Relaxed structures: Hf3NbAl2C2

One point defect at a time was put into Hf3NbAl2C2: C-on-Al antisite (next to 6 Al and 6 Hf); Hf vacancy (site 3 of 3); C interstitial. The perfect cell has 32 atoms. Its lattice was held, and the atoms relaxed.

Hf3NbAl2C2 (P3m1), relaxed in r2SCAN:
{"group": "P3m1", "cell": {"a": 3.213, "c": 14.293}, "sites": [["Al", "1b", "1/3", "2/3", 0.6718], ["Al", "1c", "2/3", "1/3", 0.1663], ["C", "1a", 0, 0, 0.4187], ["C", "1a", 0, 0, 0.9124], ["Hf", "1b", "1/3", "2/3", 0.0015], ["Hf", "1b", "1/3", "2/3", 0.3304], ["Hf", "1c", "2/3", "1/3", 0.508], ["Nb", "1c", "2/3", "1/3", 0.827]]}

Hf3NbAl2C2 (P3m1), relaxed in PBEsol:
{"group": "P3m1", "cell": {"a": 3.192, "c": 14.235}, "sites": [["Al", "1b", "1/3", "2/3", 0.6718], ["Al", "1c", "2/3", "1/3", 0.1663], ["C", "1a", 0, 0, 0.4189], ["C", "1a", 0, 0, 0.9119], ["Hf", "1b", "1/3", "2/3", 0.0012], ["Hf", "1b", "1/3", "2/3", 0.3307], ["Hf", "1c", "2/3", "1/3", 0.508], ["Nb", "1c", "2/3", "1/3", 0.8273]]}

A neutral C-on-Al antisite (next to 6 Al and 6 Hf) in Hf3NbAl2C2 (P3m1), 32-atom cell, relaxed in r2SCAN:
32
Lattice="6.4254 0 0 -3.2127 5.5646 0 0 0 14.2927" pbc="T T T"
Hf 0 5.51 0.033
Hf -1.568 2.781 0.104
Hf 1.568 2.781 0.104
Hf 3.213 5.517 0.057
C 0 3.302 1.647
Al 3.213 1.551 2.387
Al -1.47 4.619 2.385
Al 1.47 4.619 2.385
Hf 1.603 2.723 4.705
Hf 4.822 2.723 4.705
Hf 3.213 5.485 4.707
Hf 0 5.516 4.763
C 1.6 0.874 5.989
C 4.825 0.874 5.989
C 0 3.644 5.98
C 3.213 3.647 5.955
Hf 0 1.798 7.26
Hf 3.213 1.807 7.259
Hf -1.608 4.58 7.265
Hf 1.608 4.58 7.265
Al 1.612 2.738 9.622
Al 4.814 2.738 9.622
Al 0 5.542 9.622
Al 3.213 5.519 9.617
Nb 0 1.819 11.849
Nb -1.614 4.619 11.842
Nb 1.614 4.619 11.842
Nb 3.213 1.854 11.877
C 0 3.676 12.985
C 1.599 0.911 13.083
C 4.826 0.911 13.083
C 3.213 3.7 13.086

A neutral C-on-Al antisite (next to 6 Al and 6 Hf) in Hf3NbAl2C2 (P3m1), 32-atom cell, relaxed in PBEsol:
32
Lattice="6.3847 0 0 -3.1924 5.5293 0 0 0 14.2348" pbc="T T T"
Hf 0 5.469 0.039
Hf -1.56 2.757 0.097
Hf 1.56 2.757 0.097
Hf 3.192 5.488 0.057
C 0 3.306 1.633
Al 3.192 1.581 2.375
Al -1.495 4.586 2.378
Al 1.495 4.586 2.378
Hf 1.595 2.707 4.688
Hf 4.79 2.707 4.688
Hf 0 5.478 4.736
Hf 3.192 5.45 4.691
C 3.192 3.624 5.938
C 1.59 0.868 5.962
C 4.795 0.868 5.962
C 0 3.621 5.958
Hf 0 1.785 7.228
Hf 3.192 1.792 7.226
Hf -1.597 4.551 7.231
Hf 1.597 4.551 7.231
Al 1.599 2.72 9.584
Al 4.785 2.72 9.584
Al 0 5.504 9.585
Al 3.192 5.482 9.579
Nb 0 1.804 11.806
Nb 3.192 1.836 11.834
Nb -1.603 4.585 11.803
Nb 1.603 4.585 11.803
C 0 3.651 12.936
C 1.591 0.899 13.026
C 4.793 0.899 13.026
C 3.192 3.674 13.029

A neutral Hf vacancy (site 3 of 3) in Hf3NbAl2C2 (P3m1), 32-atom cell, relaxed in r2SCAN:
{"group": "P3m1", "cell": {"a": 6.425, "c": 14.293}, "sites": [["Al", "1a", 0, 0, 0.1675], ["Al", "1b", "1/3", "2/3", 0.6723], ["Al", "3d", 0.3145, 0.1572, 0.6706], ["Al", "3d", 0.5076, 0.0153, 0.1663], ["C", "1c", "2/3", "1/3", 0.4213], ["C", "1c", "2/3", "1/3", 0.9122], ["C", "3d", 0.1673, 0.3347, 0.9129], ["C", "3d", 0.1738, 0.3477, 0.4144], ["Hf", "1b", "1/3", "2/3", 0.003], ["Hf", "1b", "1/3", "2/3", 0.3255], ["Hf", "3d", 0.0042, 0.5021, 0.5072], ["Hf", "3d", 0.3261, 0.163, 0.3345], ["Hf", "3d", 0.334, 0.167, 0.0017], ["Nb", "1a", 0, 0, 0.8293], ["Nb", "3d", 0.0001, 0.5, 0.8276]]}

A neutral Hf vacancy (site 3 of 3) in Hf3NbAl2C2 (P3m1), 32-atom cell, relaxed in PBEsol:
{"group": "P3m1", "cell": {"a": 6.385, "c": 14.235}, "sites": [["Al", "1a", 0, 0, 0.1677], ["Al", "1b", "1/3", "2/3", 0.6719], ["Al", "3d", 0.3171, 0.1586, 0.6709], ["Al", "3d", 0.5059, 0.0119, 0.1664], ["C", "1c", "2/3", "1/3", 0.4209], ["C", "1c", "2/3", "1/3", 0.9118], ["C", "3d", 0.1672, 0.3345, 0.9124], ["C", "3d", 0.1732, 0.3464, 0.4155], ["Hf", "1b", "1/3", "2/3", 0.0024], ["Hf", "1b", "1/3", "2/3", 0.326], ["Hf", "3d", 0.004, 0.502, 0.5069], ["Hf", "3d", 0.3264, 0.1632, 0.3346], ["Hf", "3d", 0.3339, 0.167, 0.0014], ["Nb", "1a", 0, 0, 0.8292], ["Nb", "3d", 0.0004, 0.5002, 0.8275]]}

A neutral C interstitial in Hf3NbAl2C2 (P3m1), 32-atom cell, relaxed in r2SCAN:
{"group": "P3m1", "cell": {"a": 6.425, "c": 14.293}, "sites": [["Al", "1a", 0, 0, 0.6707], ["Al", "1c", "2/3", "1/3", 0.1638], ["Al", "3d", 0.1611, 0.3221, 0.1646], ["Al", "3d", 0.5027, 0.0055, 0.6701], ["C", "1b", "1/3", "2/3", 0.2207], ["C", "1b", "1/3", "2/3", 0.4238], ["C", "1b", "1/3", "2/3", 0.9105], ["C", "3d", 0.3323, 0.1662, 0.4173], ["C", "3d", 0.3331, 0.1665, 0.9103], ["Hf", "1a", 0, 0, 0.0019], ["Hf", "1a", 0, 0, 0.3294], ["Hf", "1c", "2/3", "1/3", 0.5045], ["Hf", "3d", 0.0062, 0.5031, 0.3264], ["Hf", "3d", 0.1661, 0.3323, 0.5071], ["Hf", "3d", 0.5004, 0.0008, 0.999], ["Nb", "1c", "2/3", "1/3", 0.825], ["Nb", "3d", 0.1663, 0.3326, 0.8253]]}

A neutral C interstitial in Hf3NbAl2C2 (P3m1), 32-atom cell, relaxed in PBEsol:
{"group": "P3m1", "cell": {"a": 6.385, "c": 14.235}, "sites": [["Al", "1a", 0, 0, 0.6706], ["Al", "1c", "2/3", "1/3", 0.1639], ["Al", "3d", 0.1622, 0.3244, 0.1639], ["Al", "3d", 0.5025, 0.005, 0.6702], ["C", "1b", "1/3", "2/3", 0.2241], ["C", "1b", "1/3", "2/3", 0.4241], ["C", "1b", "1/3", "2/3", 0.9096], ["C", "3d", 0.332, 0.166, 0.4175], ["C", "3d", 0.3329, 0.1664, 0.9097], ["Hf", "1a", 0, 0, 0.0013], ["Hf", "1a", 0, 0, 0.3294], ["Hf", "1c", "2/3", "1/3", 0.5048], ["Hf", "3d", 0.0057, 0.5028, 0.327], ["Hf", "3d", 0.166, 0.3321, 0.5072], ["Hf", "3d", 0.5003, 0.0006, 0.9983], ["Nb", "1c", "2/3", "1/3", 0.8252], ["Nb", "3d", 0.1662, 0.3325, 0.8254]]}
